Relaxed structures from a DFT study of HfBr3 adsorbed on Hf/N-terminated HfN(100)

They can include metastable forms and reference structures, such as a clean host or a free molecule. Learned potentials proposed many of the starting structures, and made any amorphous part.

A slab (Br3Hf41N40, net moment 0.8 μB), relaxed in rev-vdW-DF2 with the first 40 atoms held:
84
Lattice="10.1277 0 0 0 10.1277 0 0 0 25" pbc="T T F"
N 0.01 0 6
Hf 5.074 0 6
N 3.048 1.013 6
Hf 8.112 1.013 6
Hf 1.023 2.026 6
N 6.087 2.026 6
Hf 4.061 3.038 6
N 9.125 3.038 6
N 2.035 4.051 6
Hf 7.099 4.051 6
Hf 0.01 5.064 6
N 5.074 5.064 6
Hf 3.048 6.077 6
N 8.112 6.077 6
N 1.023 7.089 6
Hf 6.087 7.089 6
N 4.061 8.102 6
Hf 9.125 8.102 6
Hf 2.035 9.115 6
N 7.099 9.115 6
Hf 0.01 0 8.265
N 5.074 0 8.265
Hf 3.048 1.013 8.265
N 8.112 1.013 8.265
N 1.023 2.026 8.265
Hf 6.087 2.026 8.265
N 4.061 3.038 8.265
Hf 9.125 3.038 8.265
Hf 2.035 4.051 8.265
N 7.099 4.051 8.265
N 0.01 5.064 8.265
Hf 5.074 5.064 8.265
N 3.048 6.077 8.265
Hf 8.112 6.077 8.265
Hf 1.023 7.089 8.265
N 6.087 7.089 8.265
Hf 4.061 8.102 8.265
N 9.125 8.102 8.265
N 2.035 9.115 8.265
Hf 7.099 9.115 8.265
Hf 8.085 1.006 10.523
Hf 1.03 2.019 10.516
Hf 4.066 3.011 10.518
Hf 7.091 4.037 10.519
Hf 0.011 5.061 10.519
Hf 3.058 6.091 10.515
Hf 6.079 7.119 10.52
Hf 9.108 8.115 10.515
Hf 2.061 9.124 10.519
N 0.009 0 10.569
N 3.051 1.009 10.579
N 6.083 2.025 10.564
N 9.122 3.032 10.561
N 2.044 4.052 10.56
N 5.074 5.066 10.565
N 8.107 6.076 10.563
N 1.018 7.095 10.559
N 4.063 8.104 10.563
N 7.1 9.118 10.567
Hf 5.079 10.125 10.663
Hf 9.133 3.045 12.702
Hf 2.026 4.062 12.7
Hf 5.072 5.062 12.699
Hf 8.119 6.072 12.701
Hf 1.018 7.084 12.696
Hf 0.004 10.126 12.708
Hf 2.999 1.039 12.823
N 8.139 1.026 12.79
N 1.009 2.031 12.845
Hf 6.102 2.071 12.82
N 4.043 3.072 12.78
N 7.112 4.083 12.798
N 0.006 5.066 12.844
N 3.034 6.047 12.796
N 6.096 7.06 12.787
Hf 4.032 8.064 12.819
N 9.157 8.088 12.79
N 1.998 9.108 12.781
Hf 7.136 9.097 12.842
N 5.072 0 12.854
Hf 5.038 0.017 14.957
Br 6.041 2.352 15.604
Br 3.781 7.934 15.602
Br 7.402 8.966 15.59

A slab (Br3Hf41N40), relaxed in rev-vdW-DF2 with the first 40 atoms held:
84
Lattice="10.1277 0 0 0 10.1277 0 0 0 25" pbc="T T F"
N 0.01 0 6
Hf 5.074 0 6
N 3.048 1.013 6
Hf 8.112 1.013 6
Hf 1.023 2.026 6
N 6.087 2.026 6
Hf 4.061 3.038 6
N 9.125 3.038 6
N 2.035 4.051 6
Hf 7.099 4.051 6
Hf 0.01 5.064 6
N 5.074 5.064 6
Hf 3.048 6.077 6
N 8.112 6.077 6
N 1.023 7.089 6
Hf 6.087 7.089 6
N 4.061 8.102 6
Hf 9.125 8.102 6
Hf 2.035 9.115 6
N 7.099 9.115 6
Hf 0.01 0 8.265
N 5.074 0 8.265
Hf 3.048 1.013 8.265
N 8.112 1.013 8.265
N 1.023 2.026 8.265
Hf 6.087 2.026 8.265
N 4.061 3.038 8.265
Hf 9.125 3.038 8.265
Hf 2.035 4.051 8.265
N 7.099 4.051 8.265
N 0.01 5.064 8.265
Hf 5.074 5.064 8.265
N 3.048 6.077 8.265
Hf 8.112 6.077 8.265
Hf 1.023 7.089 8.265
N 6.087 7.089 8.265
Hf 4.061 8.102 8.265
N 9.125 8.102 8.265
N 2.035 9.115 8.265
Hf 7.099 9.115 8.265
Hf 8.119 1.01 10.524
Hf 1.028 2.026 10.519
Hf 4.058 3.054 10.517
Hf 7.092 4.051 10.511
Hf 0.034 5.065 10.519
Hf 6.065 7.08 10.518
Hf 9.141 8.092 10.517
Hf 2.042 9.085 10.522
Hf 5.068 10.108 10.512
N 3.051 1.002 10.565
N 6.084 2.017 10.557
N 9.128 3.043 10.559
N 2.041 4.056 10.584
N 5.068 5.068 10.582
Hf 3.049 6.079 10.646
N 8.111 6.073 10.564
N 1.02 7.083 10.571
N 4.061 8.103 10.569
N 7.106 9.108 10.556
N 0.018 10.121 10.557
Hf 3.055 0.999 12.706
Hf 6.098 2.009 12.701
Hf 9.12 3.023 12.706
Hf 8.117 6.07 12.703
Hf 7.106 9.113 12.696
Hf 0.008 10.127 12.703
N 5.09 0.013 12.789
N 4.078 2.987 12.784
Hf 2.025 3.992 12.799
N 7.112 4.035 12.847
Hf 5.117 5.024 12.798
N 10.108 5.041 12.78
Hf 0.987 7.081 12.828
N 6.126 7.091 12.78
Hf 4.098 8.117 12.826
N 9.104 8.102 12.792
N 2.034 9.116 12.8
N 8.117 1.001 12.85
N 1.026 2.004 12.852
N 3.045 6.089 12.858
Hf 3.143 5.807 15.05
Br 0.814 7.072 15.558
Br 4.242 8.218 15.555
Br 3.749 3.886 16.523
